Relaxed crystal structures

Ba2CoTeO6 (Fm-3m), relaxed in r2SCAN+U:
{"group": "Fm-3m", "cell": {"a": 8.155}, "sites": [["Ba", "8c", 0.25, 0.25, 0.25], ["Co", "4a", 0, 0, 0], ["Te", "4b", 0.5, 0.5, 0.5], ["O", "24e", 0.2622, 0, 0]]}

Ba2CoCrO6 (Fm-3m), relaxed in r2SCAN+U:
{"group": "Fm-3m", "cell": {"a": 7.923}, "sites": [["Ba", "8c", 0.25, 0.25, 0.25], ["Co", "4a", 0, 0, 0], ["Cr", "4b", 0.5, 0.5, 0.5], ["O", "24e", 0.2666, 0, 0]]}

BaCoTi2O6 (Pmmm), relaxed in r2SCAN+U:
{"group": "Pmmm", "cell": {"a": 4.051, "b": 3.861, "c": 8.02}, "sites": [["Ba", "1f", 0.5, 0.5, 0], ["Co", "1d", 0.5, 0, 0.5], ["Ti", "2q", 0, 0, 0.2478], ["O", "1a", 0, 0, 0], ["O", "1c", 0, 0, 0.5], ["O", "2s", 0.5, 0, 0.2571], ["O", "2r", 0, 0.5, 0.2387]]}

BaCoGe2O6 (Pmmm), relaxed in r2SCAN+U:
{"group": "Pmmm", "cell": {"a": 4.001, "b": 3.699, "c": 7.933}, "sites": [["Ba", "1f", 0.5, 0.5, 0], ["Co", "1d", 0.5, 0, 0.5], ["Ge", "2q", 0, 0, 0.2467], ["O", "1a", 0, 0, 0], ["O", "1c", 0, 0, 0.5], ["O", "2s", 0.5, 0, 0.2591], ["O", "2r", 0, 0.5, 0.2399]]}

BaCoSi2O6 (Pmmm), relaxed in r2SCAN+U:
{"group": "Pmmm", "cell": {"a": 3.926, "b": 3.471, "c": 7.712}, "sites": [["Ba", "1f", 0.5, 0.5, 0], ["Co", "1d", 0.5, 0, 0.5], ["Si", "2q", 0, 0, 0.2488], ["O", "1a", 0, 0, 0], ["O", "1c", 0, 0, 0.5], ["O", "2s", 0.5, 0, 0.2565], ["O", "2r", 0, 0.5, 0.2472]]}
